Relaxed surfaces of LaNi4Ru (Cmmm)

Miller indices refer to the conventional cell with roughly a = 5.1 Å, b = 8.8 Å, c = 4.0 Å. A slab's termination, or an adsorbate's site, needn't be the most stable one. Unless it was free, the lattice is the bulk crystal's, which may come from another functional.

A (110) slab (3 La, 12 Ni and 3 Ru atoms, net moment 10.3 μB), relaxed in r2SCAN with the first 6 atoms held:
18
Lattice="4.0396 0 0 0 5.0222 0 0 0 27.417" pbc="T T F"
Ni 0 2.486 12.24
Ni 2.02 1.192 12.967
Ru 2.02 3.703 12.967
Ni 0 4.92 13.693
La 0 2.384 15.177
Ni 2.02 4.895 15.177
Ni 0 0.002 8.057
Ru 2.02 1.371 8.522
Ni 2.02 3.887 8.612
Ni 0 2.638 8.973
Ni 2.02 2.485 10.726
La 0 0.04 10.769
Ni 0 4.883 16.683
Ni 2.02 3.625 17.346
Ru 2.02 1.081 17.441
Ni 0 2.355 18.084
Ni 2.02 2.416 19.426
La 0 4.792 19.535

A (110) slab (6 La, 24 Ni and 6 Ru atoms, net moment 19.7 μB), relaxed in r2SCAN:
36
Lattice="6.4452 0 0 1.3816 6.2954 0 0 0 28.9007" pbc="T T F"
La 6.362 0.01 8.12
Ni 6.973 3.09 8.079
Ni 2.024 1.627 9.3
Ni 5.608 4.53 9.419
Ru 4.138 0.652 10.007
Ru 1.588 3.949 9.999
Ni 6.104 2.229 10.091
Ni 3.51 5.528 10.094
Ni 3.843 3.091 10.345
Ni 7.74 6.222 10.934
La 1.943 1.542 12.175
Ni 5.032 1.535 12.22
Ni 2.572 4.58 12.243
La 5.712 4.595 12.289
Ni 7.751 6.234 13.63
Ni 3.765 3.026 13.847
Ni 1.488 3.85 14.441
Ni 4.085 0.633 14.46
Ru 6.009 2.241 14.45
Ru 3.477 5.389 14.45
Ni 1.808 1.456 15.054
Ni 5.649 4.544 15.27
La 7.688 6.183 16.611
La 3.63 2.941 16.725
Ni 6.987 2.948 16.681
Ni 4.383 6.198 16.658
Ni 5.661 4.556 17.967
Ni 1.73 1.392 18.556
Ni 5.914 2.254 18.81
Ni 3.445 5.251 18.807
Ru 3.985 0.534 18.901
Ru 1.435 3.831 18.894
Ni 7.792 6.248 19.481
Ni 3.55 2.856 19.601
Ni 5.046 1.393 20.821
La 5.656 4.473 20.781

A (201) slab (10 La, 40 Ni and 10 Ru atoms, net moment 32.2 μB), relaxed in r2SCAN:
60
Lattice="6.4452 0 0 -1.348 12.8197 0 0 0 26.4932" pbc="T T F"
Ru -1.034 12.535 7.95
La 1.272 10.584 8.773
La 1.757 4.11 8.851
Ni -0.099 1.859 9.003
Ni 3.239 12.723 9.003
Ni 2.158 0.769 9.073
Ni 5.125 4.1 9.071
Ni 3.816 6.118 9.11
Ni 1.57 7.27 9.064
Ni -0.56 8.388 9.124
Ni 4.594 10.583 9.074
Ru 3.528 8.467 9.82
Ru 4.07 2.106 9.881
Ni 1.914 2.196 11.049
Ni 3.752 4.278 11.031
Ni 1.294 8.639 11.009
Ni 3.128 10.627 11.033
Ni 6.084 3.21 11.084
Ni 2.513 6.42 11.097
La 5.739 6.444 11.114
Ni -0.991 9.616 11.127
Ni 1.904 12.811 11.102
La 5.094 12.816 11.151
Ru 1.572 4.366 12.126
Ru 0.953 10.773 12.139
Ni 0.691 2.28 13.247
La 3.913 2.28 13.247
Ni 5.8 4.413 13.229
Ni 3.552 5.499 13.237
Ni 1.29 6.563 13.226
Ni 0.017 8.689 13.247
La 3.239 8.689 13.247
Ni 2.027 0.146 13.265
Ni 5.188 10.816 13.267
Ni 2.927 11.88 13.256
Ru 6.255 0.193 14.367
Ru 5.526 6.605 14.354
La 1.385 4.563 15.342
Ni 1.742 1.349 15.409
Ni 5.913 2.363 15.444
Ni 4.574 4.568 15.391
Ni 1.024 7.763 15.366
La 0.74 10.935 15.379
Ni 3.965 10.958 15.396
Ni 4.075 0.281 15.462
Ni 3.351 6.752 15.46
Ni 5.185 8.74 15.484
Ru 3.756 2.453 16.612
Ru 2.951 8.912 16.673
Ni 2.702 0.46 17.422
Ni 5.669 3.79 17.42
Ni 1.885 6.796 17.419
Ni 0.593 8.99 17.37
Ni 4.909 10.109 17.429
Ni 2.662 11.261 17.383
Ni 1.48 2.7 17.49
Ni 3.24 4.655 17.49
La 6.07 0.45 17.642
La 5.207 6.795 17.72
Ru 1.068 4.844 18.543

A (010) slab (3 La, 12 Ni and 3 Ru atoms, net moment 10.9 μB), relaxed in r2SCAN with the first 6 atoms held:
18
Lattice="4.0396 0 0 0 5.1476 0 0 0 27.1602" pbc="T T F"
Ni 0 2.574 12.133
Ni 2.02 1.287 12.871
Ni 2.02 3.861 12.871
Ni 0 0 13.61
Ru 2.02 0 15.028
La 0 2.574 15.028
Ni 0 0 8.189
Ni 2.02 1.228 8.647
Ni 2.02 3.919 8.647
Ni 0 2.574 8.867
Ru 2.02 2.574 10.662
La 0 0 10.768
Ni 0 0 16.518
Ni 2.02 1.231 17.219
Ni 2.02 3.916 17.219
Ni 0 2.574 17.977
Ru 2.02 2.574 19.253
La 0 0 19.351

A (221) slab (12 La, 48 Ni and 12 Ru atoms, net moment 40.5 μB), relaxed in r2SCAN:
72
Lattice="9.5796 0 0 2.766 9.6561 0 0 0 27.2733" pbc="T T F"
La 9.349 0.055 7.991
Ni 4.706 1.232 8.727
Ni 6.041 6.088 8.728
Ru 7.796 4.36 8.775
Ni 2.317 1.765 8.94
Ni 3.725 6.737 8.924
Ni 8.507 6.801 8.892
Ru 9.288 9.178 8.861
Ni 7.139 1.972 8.988
Ni 9.534 2.636 9.182
Ni 10.852 7.2 9.182
La 4.733 3.827 9.625
La 6.243 8.646 9.693
Ni 9.712 5.075 10.085
Ni 8.164 0.308 10.51
Ru 1.743 3.363 10.676
Ni 2.419 5.748 10.742
Ru 3.064 8.208 10.672
Ni 0.971 0.942 10.751
Ni 5.795 0.937 10.81
Ni 7.235 5.707 10.765
Ni 4.823 6.408 11.032
Ni 3.411 1.552 11.07
La 8.236 2.936 11.697
La 9.575 7.653 11.709
Ni 4.809 8.965 12.249
Ni 3.415 4.135 12.323
Ni 5.783 4.797 12.644
Ni 10.583 4.802 12.63
Ru 6.491 7.211 12.648
Ru 5.099 2.403 12.668
Ni 7.19 9.618 12.672
Ni 11.998 9.625 12.708
Ni 6.829 0.637 13.01
Ni 8.161 5.465 13.08
La 3.407 6.742 13.614
La 2.024 1.887 13.659
Ni 6.849 3.163 14.193
Ni 8.182 7.992 14.264
Ru 8.519 1.418 14.626
Ni 4.428 3.827 14.644
Ni 9.227 3.831 14.629
Ru 9.912 6.225 14.605
Ni 5.779 8.66 14.566
Ni 10.587 8.667 14.601
Ni 2.015 4.493 14.951
Ni 3.388 9.32 15.024
La 5.435 0.975 15.565
La 6.774 5.693 15.576
Ni 10.187 2.221 16.242
Ni 11.599 7.077 16.203
Ni 3.011 2.881 16.531
Ni 7.775 2.922 16.508
Ni 4.459 7.687 16.522
Ni 9.215 7.691 16.463
Ru 2.367 0.421 16.601
Ru 3.688 5.266 16.597
Ni 6.846 8.321 16.764
Ni 5.298 3.554 17.188
La 10.278 4.801 17.648
La 11.534 9.639 17.581
Ni 4.159 1.429 18.092
Ni 5.476 5.993 18.091
Ni 1.706 1.892 18.349
Ni 7.872 6.657 18.285
Ni 3.114 6.864 18.333
Ni 6.503 1.828 18.381
Ru 8.488 9.106 18.412
Ni 8.97 2.541 18.545
Ru 7.214 4.268 18.498
Ni 10.304 7.397 18.546
La 5.661 8.573 19.282

A (100) slab (10 La, 40 Ni and 10 Ru atoms, net moment 34.8 μB), relaxed in r2SCAN:
60
Lattice="8.0791 0 0 0 8.6251 0 0 0 28.5089" pbc="T T F"
Ni 6.059 2.13 8.125
Ni 6.059 6.495 8.125
La 4.099 0 9.067
La 8.02 0 9.067
Ru 6.059 4.313 9.062
Ni 0.005 2.935 9.233
Ni 4.034 2.935 9.233
Ru 2.02 4.313 9.154
Ni 0.005 5.69 9.233
Ni 4.034 5.69 9.233
Ni 6.059 2.128 10.448
Ni 2.02 2.203 10.405
Ni 2.02 6.422 10.405
Ni 6.059 6.497 10.448
Ru 2.02 0 11.59
Ni 0.006 1.396 11.602
Ni 4.034 1.396 11.602
Ni 0.006 7.229 11.602
Ni 4.034 7.229 11.602
Ru 6.059 0 11.687
La 4.055 4.313 11.719
La 8.063 4.313 11.719
Ni 2.02 2.121 12.956
Ni 6.059 2.14 12.989
Ni 2.02 6.504 12.956
Ni 6.059 6.485 12.989
Ru 2.02 4.313 14.228
La 0 0 14.254
La 4.04 0 14.254
Ni 0 2.886 14.254
Ni 4.04 2.886 14.254
Ru 6.059 4.313 14.281
Ni 0 5.739 14.254
Ni 4.04 5.739 14.254
Ni 2.02 2.14 15.52
Ni 2.02 6.485 15.52
Ni 6.059 2.121 15.553
Ni 6.059 6.504 15.553
Ru 2.02 0 16.822
La 0.016 4.313 16.79
La 4.024 4.313 16.79
Ru 6.059 0 16.919
Ni 4.045 1.396 16.907
Ni 8.073 1.396 16.907
Ni 4.045 7.229 16.907
Ni 8.073 7.229 16.907
Ni 2.02 2.128 18.061
Ni 6.059 2.203 18.104
Ni 6.059 6.422 18.104
Ni 2.02 6.497 18.061
Ni 4.045 2.935 19.275
Ni 8.074 2.935 19.275
Ni 4.045 5.69 19.275
Ni 8.074 5.69 19.275
La 0.059 0 19.442
La 3.98 0 19.442
Ru 2.02 4.313 19.447
Ru 6.059 4.313 19.355
Ni 2.02 2.13 20.384
Ni 2.02 6.495 20.384

A (131) slab (10 La, 40 Ni and 10 Ru atoms, net moment 35.5 μB), relaxed in r2SCAN:
60
Lattice="8.8441 0 0 -0.1442 9.5118 0 0 0 26.3" pbc="T T F"
Ni 8.663 9.088 8.188
La 4.313 1.374 8.815
La 8.711 6.103 8.8
Ni 1.348 1.345 8.949
Ni 7.392 1.329 8.928
Ni 2.994 6.014 8.937
Ru 6.467 8.38 8.912
Ru 2.095 3.71 8.977
Ni 6.571 3.773 9.02
Ni 5.652 6.037 8.982
Ni 1.974 8.48 8.998
Ni 8.751 3.115 9.896
Ni 4.253 7.866 9.89
Ni 5.857 0.072 10.896
Ni 2.984 0.052 10.999
Ni 2.206 2.397 11.03
Ru 6.574 2.398 10.993
Ni 1.357 4.787 11.005
Ni 7.35 4.808 11.035
Ru 2.104 7.122 10.971
Ni 6.561 7.145 11.006
La 8.825 0.023 11.079
La 4.342 4.766 11.093
Ni 4.417 1.739 12.057
Ni -0.065 6.502 12.06
Ni 5.918 3.444 13.107
Ni 1.443 8.197 13.092
La 4.362 8.2 13.12
Ru 2.247 1.053 13.15
Ni 6.669 1.053 13.15
La -0.012 3.418 13.18
Ni 2.907 3.421 13.208
Ni 2.175 5.809 13.15
Ru 6.597 5.809 13.15
Ni 7.276 8.174 13.193
Ni 0.077 0.368 14.243
Ni 4.415 5.116 14.24
La 4.513 2.083 15.221
La 0.008 6.852 15.207
Ni 1.51 2.055 15.301
Ru 2.246 4.496 15.329
Ni 6.633 4.473 15.294
Ni 2.993 6.831 15.295
Ni 5.844 6.81 15.265
Ni 2.143 9.221 15.27
Ru 6.62 9.22 15.307
Ni 7.481 2.034 15.404
Ni 0.097 3.752 16.41
Ni 4.443 8.503 16.404
Ni 2.376 3.138 17.302
Ni 7.542 5.581 17.318
Ni 6.623 7.845 17.28
Ru 2.255 7.908 17.323
Ni 3.146 0.761 17.351
Ni 5.946 0.778 17.372
Ru 6.727 3.238 17.388
Ni 1.356 5.604 17.363
La 0.181 0.733 17.485
La 4.483 5.515 17.5
Ni 4.531 2.53 18.112

A (041) slab (12 La, 48 Ni and 12 Ru atoms, net moment 42 μB), relaxed in r2SCAN:
72
Lattice="9.5129 0 0 2.7854 9.9112 0 0 0 27.0534" pbc="T T F"
La 9.426 0.032 8.039
Ni 4.79 1.335 8.563
Ni 6.147 6.285 8.62
Ru 3.767 6.994 8.846
Ru 2.383 1.974 8.851
Ni 7.266 2.002 8.91
Ni 7.857 4.423 8.87
Ni 8.591 6.991 8.87
Ni 9.344 9.378 8.91
Ni 9.608 2.808 9.121
Ni 10.908 7.498 9.17
La 6.32 8.923 9.634
La 4.826 3.985 9.671
Ni 9.82 5.27 10.033
Ni 8.232 0.341 10.467
Ni 1.085 0.995 10.649
Ru 5.861 1.033 10.676
Ni 1.879 3.537 10.668
Ni 2.561 5.917 10.68
Ru 7.359 5.949 10.694
Ni 3.217 8.494 10.661
Ni 4.963 6.672 10.912
Ni 3.484 1.642 10.974
La 8.321 3.041 11.613
La 9.684 7.936 11.675
Ni 4.972 9.317 12.174
Ni 3.513 4.348 12.348
Ni 5.221 2.559 12.541
Ni 5.902 5.018 12.532
Ru 10.617 5.039 12.532
Ni 6.625 7.5 12.547
Ni 4.542 0.05 12.556
Ru 9.319 0.052 12.636
Ni 6.951 0.741 12.856
Ni 8.261 5.67 12.988
La 2.155 2.071 13.542
La 3.582 7.011 13.512
Ni 6.988 3.412 14.065
Ni 8.299 8.341 14.198
Ru 5.931 9.03 14.418
Ni 8.624 1.581 14.507
Ru 4.632 4.043 14.521
Ni 9.348 4.063 14.521
Ni 10.028 6.522 14.512
Ni 10.707 9.031 14.498
Ni 2.224 4.734 14.705
Ni 3.55 9.676 14.88
La 5.565 1.146 15.378
La 6.929 6.041 15.44
Ni 0.773 2.41 16.141
Ni 2.253 7.44 16.079
Ni 2.519 0.587 16.392
Ru 7.89 3.133 16.36
Ni 3.176 3.165 16.373
Ni 3.857 5.545 16.385
Ru 9.388 8.049 16.377
Ni 4.652 8.087 16.405
Ni 7.017 8.741 16.587
Ni 5.429 3.812 17.021
La 8.93 0.159 17.42
La 10.424 5.097 17.383
Ni 4.342 1.584 17.883
Ni 5.641 6.273 17.933
Ni 7.983 7.079 18.143
Ni 8.691 9.615 18.143
Ru 1.97 2.088 18.207
Ni 6.658 2.091 18.183
Ni 7.393 4.659 18.183
Ru 3.353 7.108 18.202
Ni 9.102 2.797 18.434
Ni 10.46 7.747 18.491
La 5.824 9.05 19.014
